Relaxed structures: Fm-3m Yb(111) on F-43m BP(111)B

3 cells of Yb(111) on 4 of BP(111)B, with [11-2] along [10-1]; the film is strained by −2.3% and −2.3% in the plane and +0.6% along its normal. The learned potential PET-MAD placed the film on the substrate, for up to three pairs of terminations. DFT then relaxed up to 6 Å on each side of the interface, with the rest of the substrate held and the rest of the film rigid, and the same atoms of each slab alone.

The interface (B36P36Yb12), relaxed in r2SCAN+rVV10:
84
Lattice="6.4021 0 0 -3.201 5.5444 0 0 0 48" pbc="T T F"
P 1.602 4.63 6.553
B 4.812 0.741 7.925
B 0.168 3.811 7.926
B 3.041 3.795 7.926
B 1.608 0.942 8.204
P -0.006 1.873 8.411
P 3.224 1.863 8.408
P -1.597 4.618 8.403
P 1.609 4.624 8.924
B -0.007 1.842 10.514
B 3.207 1.867 10.511
B -1.594 4.613 10.498
B 1.591 4.623 10.781
P 3.176 0.03 11.215
P -1.598 2.775 11.174
P 1.596 2.757 11.222
P -3.175 5.539 11.216
B 0 0 13.173
B 3.201 0 13.173
B -1.6 2.772 13.173
B 1.601 2.772 13.173
P 1.601 0.924 13.826
P 4.802 0.924 13.826
P 0 3.696 13.826
P 3.201 3.696 13.826
B 1.601 0.924 15.786
B 4.802 0.924 15.786
B 0 3.696 15.786
B 3.201 3.696 15.786
P 0 1.848 16.44
P 3.201 1.848 16.44
P -1.601 4.62 16.44
P 1.601 4.62 16.44
B 0 1.848 18.4
B 3.201 1.848 18.4
B -1.601 4.62 18.4
B 1.601 4.62 18.4
P 0 0 19.053
P 3.201 0 19.053
P -1.6 2.772 19.053
P 1.601 2.772 19.053
B 0 0 21.014
B 3.201 0 21.014
B -1.601 2.772 21.014
B 1.601 2.772 21.014
P 1.601 0.924 21.667
P 4.802 0.924 21.667
P 0 3.696 21.667
P 3.201 3.696 21.667
B 1.601 0.924 23.627
B 4.802 0.924 23.627
B 0 3.696 23.627
B 3.201 3.696 23.627
P 0 1.848 24.281
P 3.201 1.848 24.281
P -1.601 4.62 24.281
P 1.601 4.62 24.281
B 3.2 1.849 26.141
B -0.001 1.844 26.292
B -1.605 4.623 26.293
B 1.603 4.623 26.292
P 3.2 0.051 26.903
P 1.641 2.748 26.901
P 4.758 2.748 26.902
P 6.401 0 26.953
B 3.2 0.739 28.748
B 2.238 2.405 28.746
B 4.162 2.405 28.747
B 6.401 0.001 28.91
P 1.536 0.891 29.785
P 4.863 0.889 29.786
P 3.199 3.769 29.786
Yb -0.005 3.689 30.716
Yb 3.198 1.845 32.018
Yb 0.001 0 32.058
Yb -1.055 1.889 34.942
Yb 2.073 3.686 34.937
Yb -1.05 5.5 34.942
Yb 4.263 0.006 37.937
Yb 1.062 1.854 37.937
Yb 4.263 3.702 37.937
Yb 6.394 0.008 41.114
Yb 3.193 1.856 41.114
Yb -0.008 3.704 41.114

The strained slab of Fm-3m Yb(111) alone (Yb12), relaxed in r2SCAN+rVV10:
12
Lattice="6.4021 0 0 -3.201 5.5444 0 0 0 23.04" pbc="T T F"
Yb 6.388 0.011 7.249
Yb 3.187 1.859 7.249
Yb -0.014 3.707 7.249
Yb 2.113 0 10.162
Yb 5.314 1.848 10.162
Yb 2.113 3.696 10.162
Yb 4.253 0.009 13.132
Yb 1.052 1.857 13.132
Yb 4.253 3.705 13.132
Yb 6.384 0.011 16.308
Yb 3.183 1.859 16.308
Yb -0.018 3.708 16.308

The interface (B36P36Yb12), relaxed in r2SCAN+rVV10:
84
Lattice="6.4021 0 0 -3.201 5.5444 0 0 0 48" pbc="T T F"
B 0.001 0.061 7.272
B -1.555 2.751 7.272
B 1.553 2.755 7.272
P -0.001 3.779 7.448
P 1.666 0.895 7.45
P 4.736 0.891 7.451
P 3.2 3.703 7.503
B 1.612 0.921 9.491
B 4.798 0.921 9.492
B 0.004 3.706 9.489
B 3.204 3.699 9.543
P 0.004 1.849 10.135
P 3.204 1.844 10.151
P -1.592 4.624 10.15
P 1.598 4.625 10.151
B 0 1.848 12.108
B 3.201 1.848 12.108
B -1.601 4.62 12.108
B 1.601 4.62 12.108
P 0 0 12.762
P 3.201 0 12.762
P -1.601 2.772 12.762
P 1.601 2.772 12.762
B 0 0 14.722
B 3.201 0 14.722
B -1.6 2.772 14.722
B 1.601 2.772 14.722
P 1.601 0.924 15.375
P 4.802 0.924 15.375
P 0 3.696 15.375
P 3.201 3.696 15.375
B 1.601 0.924 17.336
B 4.802 0.924 17.336
B 0 3.696 17.336
B 3.201 3.696 17.336
P 0 1.848 17.989
P 3.201 1.848 17.989
P -1.601 4.62 17.989
P 1.601 4.62 17.989
B 0 1.848 19.949
B 3.201 1.848 19.949
B -1.601 4.62 19.949
B 1.601 4.62 19.949
P 0 0 20.603
P 3.201 0 20.603
P -1.6 2.772 20.603
P 1.601 2.772 20.603
B 0 0 22.563
B 3.201 0 22.563
B -1.601 2.772 22.563
B 1.601 2.772 22.563
P 1.601 0.924 23.216
P 4.802 0.924 23.216
P 0 3.696 23.216
P 3.201 3.696 23.216
B 1.612 0.919 25.17
B 4.795 0.915 25.172
B -0.001 3.705 25.172
B 3.202 3.695 25.201
P 0.002 1.845 25.759
P -1.595 4.627 25.85
P 3.206 1.84 25.851
P 1.593 4.618 25.855
B 0.004 1.84 27.647
B 3.225 1.792 27.828
B 1.554 4.625 27.835
B -1.562 4.662 27.826
P 1.616 2.743 28.486
P -1.585 2.795 28.469
P 3.18 5.539 28.495
P 0.003 5.541 28.615
B -0.024 1.865 29.506
Yb 1.049 0.094 31.132
Yb 4.236 1.89 31.094
Yb 1.011 3.78 31.058
Yb 3.162 0.063 34.103
Yb -0.047 1.925 34.065
Yb 3.144 3.762 34.065
Yb 5.294 0.102 37.058
Yb 2.093 1.95 37.058
Yb -1.108 3.799 37.058
Yb 1.023 0.105 40.235
Yb 4.225 1.953 40.235
Yb 1.023 3.801 40.235
